Relaxed structures from a DFT study of SiH2(NHtBu)2 adsorbed on amorphous Al2O3 with 7.2 OH per nm²

They can include metastable forms and reference structures, such as a clean host or a free molecule. Learned potentials proposed many of the starting structures, and made any amorphous part.

A slab (Al72C8H50N2O122Si), relaxed in r2SCAN+rVV10 with the first 104 atoms held:
255
Lattice="14.9465 0 0 -0.4733 14.8365 0 0 0 36" pbc="T T F"
H 10.179 3.767 5
H 2.469 11.185 5
H 1.038 0.044 5.199
H 8.275 7.462 5.199
H 3.041 3.541 5.731
H 10.277 10.959 5.731
O 0.355 0.411 5.761
O 10.582 3.503 5.829
O 7.592 7.829 5.761
O 2.872 10.921 5.829
H 12.92 3.476 6.071
H 5.21 10.895 6.071
O 3.419 3.941 6.52
O 10.655 11.36 6.52
H 5.532 0.909 6.611
H 12.769 8.327 6.611
O 12.959 4.206 6.703
H 6.51 6.627 6.696
O 5.249 11.624 6.703
H 13.746 14.045 6.696
O 0.907 3.279 6.923
O 9.609 5.759 6.856
O 8.144 10.697 6.923
O 1.899 13.177 6.856
O 2.869 1.349 7.008
O 5.553 1.782 7.013
O 10.105 8.767 7.008
O 12.79 9.2 7.013
O 9.796 0.95 7.106
Al 0.861 1.464 7.097
Al 9.611 2.621 7.104
O 7.967 3.343 7.13
Al 11.228 4.802 7.081
O 2.086 8.368 7.106
Al 8.097 8.883 7.097
Al 1.901 10.039 7.104
O 0.257 10.761 7.13
Al 3.518 12.22 7.081
O 6.423 5.827 7.281
O 13.659 13.245 7.281
Al 8.091 5.105 7.485
Al 0.382 12.523 7.485
Al 4.02 2.601 7.626
O 11.853 6.381 7.639
Al 11.257 10.019 7.626
O 4.143 13.8 7.639
O 14.057 1.818 7.656
O 6.348 9.236 7.656
Al 2.06 4.405 7.78
Al 10.14 7.227 7.85
Al 9.296 11.824 7.78
Al 2.43 14.646 7.85
Al 14.329 3.701 7.858
Al 6.62 11.12 7.858
O 3.364 5.818 8.201
O 10.601 13.236 8.201
Al 6.812 2.434 8.336
O 10.482 3.667 8.326
Al 14.049 9.853 8.336
O 2.772 11.086 8.326
Al 10.332 0.011 8.432
O 1.192 0.202 8.424
Al 2.622 7.429 8.432
O 8.428 7.62 8.424
O 5.396 3.583 8.509
O 0.506 5.039 8.528
Al 5.085 5.312 8.5
O 12.633 11.001 8.509
O 7.743 12.458 8.528
Al 12.322 12.73 8.5
O 2.82 3.28 8.972
O 10.057 10.698 8.972
Al 12.64 7.015 9.114
Al 4.93 14.433 9.114
O 6.635 0.832 9.174
Al 13.199 1.683 9.16
O 8.344 5.219 9.245
O 13.872 8.251 9.174
Al 5.489 9.102 9.16
O 0.634 12.637 9.245
O 11.574 0.961 9.329
O 3.864 8.38 9.329
O 13.266 3.426 9.36
O 5.556 10.844 9.36
O 3.74 0.205 9.503
O 10.977 7.623 9.503
O 8.234 2.634 9.619
O 0.524 10.053 9.619
Al 7.493 6.851 9.739
O 1.411 7.275 9.674
Al -0.216 14.27 9.739
O 8.648 14.694 9.674
Al 9.451 3.925 9.782
Al 1.741 11.344 9.782
O 5.783 6.028 9.955
O 13.02 13.446 9.955
O 13.334 5.786 10.122
O 5.624 13.205 10.122
Al 0.323 5.853 10.183
Al 7.559 13.271 10.183
O 14.385 0.993 10.252
O 6.675 8.411 10.252
Al 7.978 1.094 10.604
Al 0.268 8.512 10.604
Al 2.66 3.554 10.641
Al 9.897 10.972 10.642
Al 12.51 4.328 10.701
Al 4.804 11.743 10.703
O 10.706 4.464 10.955
O 2.997 11.881 10.955
Al 2.942 0.411 11.088
Al 11.049 0.923 11.083
Al 10.177 7.83 11.087
Al 3.343 8.342 11.085
O 1.125 4.375 11.192
O 8.623 6.928 11.203
O 8.36 11.797 11.188
O 0.91 14.353 11.212
O 4.002 4.34 11.498
O 11.239 11.761 11.499
O 9.551 1.703 11.571
O 2.821 2.101 11.577
O 0.149 6.919 11.623
O 1.842 9.122 11.568
O 10.058 9.517 11.569
O 7.382 14.341 11.621
O 12.362 2.049 11.664
Al 5.185 5.751 11.689
O 4.654 9.471 11.659
Al 12.422 13.171 11.689
O 6.638 1.695 11.77
O 13.881 9.115 11.77
Al 13.955 1.243 11.898
Al 6.244 8.661 11.898
O 3.728 6.926 12.069
O 10.962 14.343 12.063
O 11.38 7.195 12.182
O 3.668 14.61 12.182
O 6.646 4.768 12.323
O 13.888 12.191 12.32
O 12.7 4.536 12.513
O 6.234 7.068 12.531
O 4.994 11.953 12.514
O 13.47 14.489 12.533
Al 7.825 6.293 12.704
Al 0.111 13.71 12.711
Al 5.425 0.786 12.783
Al 6.649 3.11 12.832
Al 10.836 4.874 12.813
Al 12.662 8.211 12.782
Al 13.89 10.533 12.828
Al 3.135 12.284 12.81
Al 0.684 3.844 12.873
Al 7.921 11.266 12.87
O 14.487 2.513 12.963
Al 3.672 3.429 13.041
O 6.781 9.93 12.962
Al 10.913 10.858 13.046
Al 9.485 2.059 13.314
O 9.108 5.166 13.343
Al 0.35 6.881 13.327
Al 1.776 9.478 13.311
O 1.406 12.586 13.342
Al 7.577 14.3 13.325
O 5.062 2.452 13.499
Al 12.557 2.799 13.46
O 10.797 3.183 13.54
O 12.306 9.879 13.49
Al 4.856 10.216 13.469
O 3.095 10.591 13.538
H 8.692 4.261 13.658
H 0.984 11.676 13.661
O 8.076 2.926 13.805
O 2.056 3.121 13.787
O 0.111 5.206 13.806
O 0.372 10.355 13.802
O 9.299 10.556 13.771
O 7.348 12.627 13.804
O 1.325 0.043 13.932
O 9.5 0.336 13.882
O 3.968 5.078 13.902
Al 3.515 6.984 13.944
O 13.632 7.223 13.917
O 8.572 7.476 13.893
O 1.798 7.758 13.881
O 11.217 12.514 13.906
Al 10.744 14.401 13.934
O 5.917 14.637 13.922
Al 13.167 5.445 14.09
Al 5.46 12.854 14.099
O 12.309 1.104 14.174
O 4.623 8.52 14.183
O 11.391 5.768 14.342
O 3.682 13.171 14.346
Al 8.76 9.073 14.644
Al 1.532 1.641 14.653
O 13.112 3.801 14.944
H 4.029 5.017 14.872
Al 9.895 6.596 14.853
O 5.413 11.215 14.947
H 11.272 12.447 14.876
Al 2.154 13.931 14.86
H 5.139 8.353 14.983
H 12.613 0.992 15.084
H 13.918 3.415 15.346
O 3.033 0.876 15.364
O 10.252 8.338 15.384
H 6.211 10.81 15.358
O 3.589 6.632 15.688
O 10.831 14.109 15.698
O 0.344 2.193 15.794
O 7.531 9.591 15.756
H 3.635 1.173 16.046
H 11.583 10.585 15.96
H 13.077 8.636 16.174
O 9.248 5.92 16.318
H 3.232 7.258 16.316
H 10.59 8.544 16.308
O 1.459 13.254 16.28
H 10.223 14.572 16.274
H 9.358 4.984 16.488
H 1.679 12.358 16.528
H 0.166 1.653 16.565
H 7.663 9.216 16.647
H 12.657 11.646 16.886
H 14.233 9.661 17.024
C 11.827 10.94 16.963
H 6.606 6.426 17.218
H 5.843 8.021 17.22
C 13.375 9.001 17.159
H 10.969 11.478 17.369
H 8.751 7.353 17.584
H 13.695 8.149 17.768
C 12.228 9.75 17.833
C 6.167 7.195 17.858
N 11.069 8.804 17.915
H 11.42 7.872 18.12
N 8.4 8.121 18.165
H 5.284 6.776 18.344
H 9.3 10.57 18.704
Si 9.619 9.129 18.849
C 7.184 7.683 18.89
H 6.39 9.698 18.975
C 12.65 10.226 19.223
H 13.521 10.881 19.156
H 7.94 5.697 19.299
C 6.609 8.872 19.656
H 11.846 10.789 19.705
C 7.523 6.541 19.853
H 12.906 9.378 19.862
H 5.683 8.587 20.157
H 9.829 8.876 20.305
H 6.632 6.196 20.383
H 7.302 9.228 20.424
H 8.258 6.864 20.593

A slab (Al72C8H50N2O122Si), relaxed in r2SCAN+rVV10 with the first 104 atoms held:
255
Lattice="14.9465 0 0 -0.4733 14.8365 0 0 0 36" pbc="T T F"
H 10.179 3.767 5
H 2.469 11.185 5
H 1.038 0.044 5.199
H 8.275 7.462 5.199
H 3.041 3.541 5.731
H 10.277 10.959 5.731
O 0.355 0.411 5.761
O 10.582 3.503 5.829
O 7.592 7.829 5.761
O 2.872 10.921 5.829
H 12.92 3.476 6.071
H 5.21 10.895 6.071
O 3.419 3.941 6.52
O 10.655 11.36 6.52
H 5.532 0.909 6.611
H 12.769 8.327 6.611
O 12.959 4.206 6.703
H 6.51 6.627 6.696
O 5.249 11.624 6.703
H 13.746 14.045 6.696
O 0.907 3.279 6.923
O 9.609 5.759 6.856
O 8.144 10.697 6.923
O 1.899 13.177 6.856
O 2.869 1.349 7.008
O 5.553 1.782 7.013
O 10.105 8.767 7.008
O 12.79 9.2 7.013
O 9.796 0.95 7.106
Al 0.861 1.464 7.097
Al 9.611 2.621 7.104
O 7.967 3.343 7.13
Al 11.228 4.802 7.081
O 2.086 8.368 7.106
Al 8.097 8.883 7.097
Al 1.901 10.039 7.104
O 0.257 10.761 7.13
Al 3.518 12.22 7.081
O 6.423 5.827 7.281
O 13.659 13.245 7.281
Al 8.091 5.105 7.485
Al 0.382 12.523 7.485
Al 4.02 2.601 7.626
O 11.853 6.381 7.639
Al 11.257 10.019 7.626
O 4.143 13.8 7.639
O 14.057 1.818 7.656
O 6.348 9.236 7.656
Al 2.06 4.405 7.78
Al 10.14 7.227 7.85
Al 9.296 11.824 7.78
Al 2.43 14.646 7.85
Al 14.329 3.701 7.858
Al 6.62 11.12 7.858
O 3.364 5.818 8.201
O 10.601 13.236 8.201
Al 6.812 2.434 8.336
O 10.482 3.667 8.326
Al 14.049 9.853 8.336
O 2.772 11.086 8.326
Al 10.332 0.011 8.432
O 1.192 0.202 8.424
Al 2.622 7.429 8.432
O 8.428 7.62 8.424
O 5.396 3.583 8.509
O 0.506 5.039 8.528
Al 5.085 5.312 8.5
O 12.633 11.001 8.509
O 7.743 12.458 8.528
Al 12.322 12.73 8.5
O 2.82 3.28 8.972
O 10.057 10.698 8.972
Al 12.64 7.015 9.114
Al 4.93 14.433 9.114
O 6.635 0.832 9.174
Al 13.199 1.683 9.16
O 8.344 5.219 9.245
O 13.872 8.251 9.174
Al 5.489 9.102 9.16
O 0.634 12.637 9.245
O 11.574 0.961 9.329
O 3.864 8.38 9.329
O 13.266 3.426 9.36
O 5.556 10.844 9.36
O 3.74 0.205 9.503
O 10.977 7.623 9.503
O 8.234 2.634 9.619
O 0.524 10.053 9.619
Al 7.493 6.851 9.739
O 1.411 7.275 9.674
Al -0.216 14.27 9.739
O 8.648 14.694 9.674
Al 9.451 3.925 9.782
Al 1.741 11.344 9.782
O 5.783 6.028 9.955
O 13.02 13.446 9.955
O 13.334 5.786 10.122
O 5.624 13.205 10.122
Al 0.323 5.853 10.183
Al 7.559 13.271 10.183
O 14.385 0.993 10.252
O 6.675 8.411 10.252
Al 7.978 1.094 10.604
Al 0.268 8.512 10.604
Al 2.664 3.551 10.644
Al 9.899 10.973 10.643
Al 12.515 4.326 10.7
Al 4.801 11.748 10.701
O 10.71 4.465 10.948
O 2.999 11.883 10.95
Al 2.939 0.412 11.087
Al 11.052 0.921 11.085
Al 10.174 7.829 11.085
Al 3.334 8.342 11.081
O 1.131 4.378 11.196
O 8.614 6.939 11.22
O 8.363 11.793 11.198
O 0.908 14.357 11.214
O 4.01 4.335 11.499
O 11.238 11.758 11.508
O 9.551 1.701 11.57
O 2.825 2.098 11.576
O 0.139 6.922 11.617
O 1.837 9.126 11.565
O 10.056 9.516 11.575
O 7.381 14.341 11.619
O 12.362 2.048 11.662
Al 5.178 5.755 11.691
O 4.649 9.461 11.667
Al 12.429 13.17 11.692
O 6.638 1.704 11.757
O 13.864 9.114 11.768
Al 13.959 1.246 11.898
Al 6.242 8.66 11.894
O 3.714 6.922 12.057
O 10.967 14.341 12.07
O 11.366 7.182 12.186
O 3.678 14.607 12.166
O 6.65 4.775 12.323
O 13.87 12.19 12.338
O 12.702 4.539 12.51
O 6.222 7.071 12.53
O 4.993 11.951 12.511
O 13.477 14.494 12.54
Al 7.807 6.29 12.713
Al 0.123 13.728 12.73
Al 5.429 0.787 12.76
Al 6.657 3.115 12.82
Al 10.849 4.878 12.798
Al 12.654 8.201 12.779
Al 13.877 10.528 12.836
Al 3.125 12.293 12.809
Al 0.693 3.839 12.879
Al 7.92 11.253 12.878
O 14.48 2.523 12.955
O 6.775 9.924 12.961
Al 3.685 3.446 13.054
Al 10.904 10.849 13.051
Al 9.487 2.062 13.313
O 9.118 5.17 13.32
Al 0.333 6.88 13.321
Al 1.768 9.482 13.309
O 1.397 12.577 13.317
Al 7.584 14.293 13.321
O 5.076 2.454 13.501
Al 12.56 2.797 13.459
O 10.8 3.185 13.532
O 12.289 9.862 13.505
Al 4.841 10.211 13.46
O 3.084 10.601 13.535
H 0.979 11.683 13.644
H 8.706 4.272 13.656
O 8.074 2.926 13.806
O 2.073 3.128 13.788
O 0.111 5.205 13.805
O 0.357 10.338 13.804
O 9.29 10.52 13.793
O 7.348 12.621 13.807
O 1.362 0.055 13.945
O 9.498 0.338 13.881
O 3.999 5.113 13.892
Al 3.487 6.98 13.929
O 13.619 7.214 13.916
O 1.775 7.759 13.867
O 11.173 12.498 13.921
Al 10.742 14.402 13.941
O 5.922 14.646 13.903
O 8.523 7.436 13.976
Al 13.169 5.434 14.095
Al 5.455 12.854 14.094
O 12.309 1.103 14.178
O 4.586 8.512 14.182
O 11.391 5.75 14.349
O 3.685 13.182 14.334
Al 1.593 1.647 14.695
Al 8.755 9.049 14.672
O 13.117 3.793 14.945
H 4.056 5.002 14.861
Al 9.851 6.483 14.857
O 5.403 11.207 14.939
H 11.202 12.444 14.894
Al 2.194 13.972 14.91
H 12.67 0.98 15.064
H 4.832 8.438 15.112
H 13.927 3.402 15.339
H 6.213 10.824 15.34
O 3.059 0.881 15.432
O 10.238 8.254 15.399
O 3.488 6.697 15.695
O 10.815 14.096 15.699
H 5.699 1.829 15.788
O 0.346 2.206 15.774
O 7.581 9.648 15.798
H 3.777 1.202 16.028
H 10.904 8.575 16.006
H 3.947 3.768 16.054
H 7.908 1.087 16.217
O 9.169 5.655 16.217
H 2.828 7.159 16.213
O 1.499 13.241 16.298
H 5.591 14.191 16.259
H 10.26 14.606 16.288
H 9.628 4.855 16.48
H 7.3 9.072 16.513
H 1.59 12.303 16.452
H 0.245 1.763 16.618
N 5.387 1.882 16.756
H 5.507 7.135 16.787
H 6.915 4.566 16.855
H 7.281 6.918 16.872
Si 4.854 3.476 17.202
C 7.717 1.268 17.278
C 5.415 14.392 17.317
H 7.984 2.304 17.501
N 6.111 4.597 17.476
C 6.365 7.035 17.456
H 4.365 14.19 17.534
C 6.243 1.015 17.607
H 8.364 0.608 17.863
H 6.035 13.712 17.905
H 6.443 7.928 18.087
C 6.174 5.794 18.337
H 3.991 3.393 18.396
H 4.021 6.02 18.475
H 8.29 5.562 18.709
C 5.978 1.311 19.079
C 4.886 5.945 19.139
H 4.927 1.155 19.328
H 6.249 2.339 19.332
C 7.368 5.655 19.285
H 6.579 0.645 19.7
H 4.938 6.857 19.736
H 4.734 5.105 19.819
H 7.252 4.77 19.914
H 7.455 6.531 19.933

A slab (Al72C8H50N2O122Si), relaxed in r2SCAN+rVV10 with the first 104 atoms held:
255
Lattice="14.9465 0 0 -0.4733 14.8365 0 0 0 36" pbc="T T F"
H 10.179 3.767 5
H 2.469 11.185 5
H 1.038 0.044 5.199
H 8.275 7.462 5.199
H 3.041 3.541 5.731
H 10.277 10.959 5.731
O 0.355 0.411 5.761
O 10.582 3.503 5.829
O 7.592 7.829 5.761
O 2.872 10.921 5.829
H 12.92 3.476 6.071
H 5.21 10.895 6.071
O 3.419 3.941 6.52
O 10.655 11.36 6.52
H 5.532 0.909 6.611
H 12.769 8.327 6.611
O 12.959 4.206 6.703
H 6.51 6.627 6.696
O 5.249 11.624 6.703
H 13.746 14.045 6.696
O 0.907 3.279 6.923
O 9.609 5.759 6.856
O 8.144 10.697 6.923
O 1.899 13.177 6.856
O 2.869 1.349 7.008
O 5.553 1.782 7.013
O 10.105 8.767 7.008
O 12.79 9.2 7.013
O 9.796 0.95 7.106
Al 0.861 1.464 7.097
Al 9.611 2.621 7.104
O 7.967 3.343 7.13
Al 11.228 4.802 7.081
O 2.086 8.368 7.106
Al 8.097 8.883 7.097
Al 1.901 10.039 7.104
O 0.257 10.761 7.13
Al 3.518 12.22 7.081
O 6.423 5.827 7.281
O 13.659 13.245 7.281
Al 8.091 5.105 7.485
Al 0.382 12.523 7.485
Al 4.02 2.601 7.626
O 11.853 6.381 7.639
Al 11.257 10.019 7.626
O 4.143 13.8 7.639
O 14.057 1.818 7.656
O 6.348 9.236 7.656
Al 2.06 4.405 7.78
Al 10.14 7.227 7.85
Al 9.296 11.824 7.78
Al 2.43 14.646 7.85
Al 14.329 3.701 7.858
Al 6.62 11.12 7.858
O 3.364 5.818 8.201
O 10.601 13.236 8.201
Al 6.812 2.434 8.336
O 10.482 3.667 8.326
Al 14.049 9.853 8.336
O 2.772 11.086 8.326
Al 10.332 0.011 8.432
O 1.192 0.202 8.424
Al 2.622 7.429 8.432
O 8.428 7.62 8.424
O 5.396 3.583 8.509
O 0.506 5.039 8.528
Al 5.085 5.312 8.5
O 12.633 11.001 8.509
O 7.743 12.458 8.528
Al 12.322 12.73 8.5
O 2.82 3.28 8.972
O 10.057 10.698 8.972
Al 12.64 7.015 9.114
Al 4.93 14.433 9.114
O 6.635 0.832 9.174
Al 13.199 1.683 9.16
O 8.344 5.219 9.245
O 13.872 8.251 9.174
Al 5.489 9.102 9.16
O 0.634 12.637 9.245
O 11.574 0.961 9.329
O 3.864 8.38 9.329
O 13.266 3.426 9.36
O 5.556 10.844 9.36
O 3.74 0.205 9.503
O 10.977 7.623 9.503
O 8.234 2.634 9.619
O 0.524 10.053 9.619
Al 7.493 6.851 9.739
O 1.411 7.275 9.674
Al -0.216 14.27 9.739
O 8.648 14.694 9.674
Al 9.451 3.925 9.782
Al 1.741 11.344 9.782
O 5.783 6.028 9.955
O 13.02 13.446 9.955
O 13.334 5.786 10.122
O 5.624 13.205 10.122
Al 0.323 5.853 10.183
Al 7.559 13.271 10.183
O 14.385 0.993 10.252
O 6.675 8.411 10.252
Al 7.978 1.094 10.604
Al 0.268 8.512 10.604
Al 2.66 3.553 10.641
Al 9.895 10.976 10.64
Al 12.51 4.327 10.702
Al 4.803 11.743 10.703
O 10.706 4.464 10.954
O 2.998 11.882 10.954
Al 2.942 0.411 11.088
Al 11.051 0.925 11.084
Al 10.178 7.833 11.088
Al 3.343 8.342 11.084
O 1.125 4.375 11.192
O 8.624 6.931 11.202
O 8.358 11.795 11.19
O 0.911 14.352 11.21
O 4.001 4.339 11.496
O 11.236 11.765 11.498
O 9.551 1.702 11.571
O 2.822 2.1 11.578
O 0.148 6.919 11.622
O 1.843 9.123 11.566
O 10.06 9.522 11.572
O 7.385 14.339 11.623
O 12.362 2.056 11.659
Al 5.186 5.748 11.69
O 4.655 9.471 11.66
Al 12.422 13.172 11.686
O 6.636 1.693 11.767
O 13.884 9.115 11.77
Al 13.952 1.245 11.898
Al 6.243 8.658 11.898
O 3.73 6.925 12.067
O 10.966 14.346 12.066
O 11.383 7.198 12.18
O 3.669 14.606 12.181
O 6.644 4.765 12.321
O 13.884 12.193 12.321
O 12.697 4.541 12.516
O 6.238 7.066 12.534
O 4.996 11.953 12.515
O 13.471 14.49 12.533
Al 7.829 6.289 12.701
Al 0.113 13.711 12.709
Al 5.426 0.782 12.782
Al 6.648 3.107 12.831
Al 10.833 4.873 12.814
Al 12.665 8.21 12.78
Al 13.888 10.534 12.826
Al 3.134 12.287 12.81
Al 0.684 3.846 12.874
Al 7.919 11.262 12.873
O 14.486 2.515 12.963
Al 3.671 3.426 13.039
O 6.781 9.925 12.966
Al 10.904 10.849 13.037
Al 9.485 2.058 13.315
O 9.105 5.156 13.327
Al 0.348 6.882 13.327
Al 1.775 9.48 13.308
O 1.405 12.587 13.343
Al 7.582 14.298 13.328
O 5.061 2.448 13.498
Al 12.558 2.805 13.46
O 10.798 3.18 13.541
O 12.301 9.878 13.48
Al 4.853 10.215 13.468
O 3.094 10.593 13.536
H 8.69 4.256 13.649
H 0.982 11.674 13.659
O 8.072 2.917 13.806
O 2.056 3.122 13.787
O 0.109 5.207 13.807
O 0.371 10.359 13.797
O 9.293 10.545 13.778
O 7.35 12.624 13.808
O 1.329 0.047 13.924
O 9.507 0.334 13.884
O 3.972 5.076 13.898
Al 3.511 6.982 13.941
O 13.632 7.224 13.918
O 8.59 7.471 13.888
O 1.796 7.76 13.877
O 11.194 12.507 13.909
Al 10.75 14.401 13.938
O 5.919 14.635 13.921
Al 13.163 5.45 14.093
Al 5.46 12.854 14.1
O 12.321 1.109 14.169
O 4.619 8.518 14.182
O 11.384 5.773 14.345
O 3.682 13.173 14.346
Al 8.745 9.064 14.647
Al 1.53 1.641 14.651
O 13.109 3.807 14.946
H 4.033 5.015 14.868
Al 9.894 6.595 14.872
O 5.409 11.214 14.946
H 11.261 12.421 14.876
Al 2.153 13.932 14.861
H 12.723 0.968 15.035
H 5.135 8.354 14.981
O 3.027 0.878 15.369
H 13.912 3.421 15.352
O 10.223 8.338 15.433
H 6.202 10.805 15.36
O 3.572 6.626 15.682
O 10.849 14.108 15.702
O 0.325 2.178 15.783
O 7.501 9.563 15.753
H 11.933 10.408 15.872
H 3.633 1.176 16.047
O 9.194 5.887 16.292
H 3.22 7.257 16.309
H 10.553 8.594 16.341
O 1.453 13.272 16.284
H 10.357 14.691 16.279
H 9.313 4.954 16.467
H 1.599 12.356 16.512
H 0.197 1.675 16.589
H 9.532 10.967 16.635
H 7.679 9.238 16.657
H 12.461 11.886 16.721
C 12.271 10.815 16.826
H 5.875 7.947 17.03
H 13.223 10.331 17.064
H 6.441 6.312 17.381
H 8.491 7.258 17.51
H 10.114 12.359 17.538
C 9.937 11.284 17.597
C 6.048 7.226 17.831
C 11.241 10.567 17.926
N 10.983 9.094 17.989
H 11.872 8.615 18.105
N 8.319 8.033 18.162
H 5.088 6.993 18.294
H 9.175 11.099 18.359
H 6.354 9.837 18.563
C 7.021 7.797 18.858
Si 9.777 8.366 19.031
H 12.03 12.142 19.186
C 11.796 11.078 19.258
C 6.483 9.126 19.383
H 10.459 7.142 19.534
H 12.716 10.548 19.52
H 7.592 5.856 19.642
H 5.513 8.976 19.862
C 7.181 6.799 20.01
H 7.155 9.569 20.12
H 11.076 10.94 20.065
H 9.434 9.236 20.182
H 6.218 6.592 20.484
H 7.853 7.188 20.78
